Orthorhombic Li2InCl3 from first principles

This crystal was built from Li2TlCl3 (Immm; itself a constructed crystal) by replacing Tl by In.

Structure relaxed by HSE06 in our DFT code. Relaxed separately: r2SCAN (our DFT code), r2SCAN+SOC (our DFT code) and the machine-learned potential PET-MAD-S 1.6.

Computing times, on virtual CPUs of a shared AMD EPYC server
Method | k-points | One run
HSE06 (our DFT code) | 6×6×6 | 53 s on 2 CPUs
r2SCAN (our DFT code) | 6×6×6 | 33 s on 1 CPU
r2SCAN+SOC (our DFT code) | 6×6×6 | 45 s on 1 CPU
HSE06+BSE (VASP) | 7×7×7 | not given
PET-MAD-S 1.6 | n/a | under 1 s on 1 CPU
One run is the wall time to compute the 6-atom cell from scratch, at fixed geometry with those k-points, plus any analysis of its bands, orbitals and charges, which differs between methods. The time of a method with +BSE in its name includes its semilocal bands and screening, but not the run whose gap it borrows.

Orthorhombic, Immm (No. 71), with a = 4.130 Å, b = 5.223 Å, c = 12.625 Å
Li 4i (0, 0, 0.3090)
Cl 2c (0, 0, 1/2), 4j (1/2, 0, 0.2083)
In 2a (0, 0, 0)

Li has 5 Cl at 2.41 to 2.62 Å; In has 8 Cl at 3.33 to 3.34 Å.

At 0 K, HSE06 finds it unstable, with imaginary vibration at the zone centre (down to 27i cm⁻¹), though PBEsol in the program GPAW finds no imaginary vibration at the zone centre.

Property | Method and value
Band gap (eV) | HSE06 gives 3.72, r2SCAN gives 3.24, r2SCAN+SOC gives 3.19
Formation energy (eV/atom) | HSE06 gives −1.562, r2SCAN gives −1.671, r2SCAN+SOC gives −1.668, PET-MAD-S 1.6 gives −1.674
Volume per atom (Å³) | HSE06 gives 22.69, r2SCAN gives 22.35, r2SCAN+SOC gives 22.35, PET-MAD-S 1.6 gives 22.40
Bulk modulus (GPa) | PET-MAD-S 1.6 gives 27
Harmonic-mean electron mass (m_e) | r2SCAN gives 0.559, r2SCAN+SOC gives 0.568
Harmonic-mean hole mass (m_e) | r2SCAN gives 0.76, r2SCAN+SOC gives 0.75
Shear modulus (GPa) | PET-MAD-S 1.6 gives 12
Debye temperature from elasticity (K) | PET-MAD-S 1.6 gives 242

In HSE06 the gap is indirect. Excitons were added by the Bethe-Salpeter equation (HSE06+BSE, in VASP), on r2SCAN bands moved rigidly to the gap of HSE06. In tests, such excitons' binding energies lay 10 to 90% above those of published calculations. The ions are held still. In a polar crystal their screening weakens the real binding, at times severalfold if it is well under 1 eV. The equation's k-mesh and limited bands can put its refractive index 5% off, or 10% near the absorption edge. HSE06's gap is often 1 to 3 eV too narrow in a wide-gap crystal, and about 1 eV in a thin film, which puts the excitons too low by as much, and an index up to 15% too high. In HSE06+BSE, the lowest direct exciton's binding energy is 0.59 eV, the lowest bright exciton's energy is 3.32 eV and the mean refractive index at 589 nm is 2.22. The binding energy counts from the smallest direct gap, and that exciton is bright.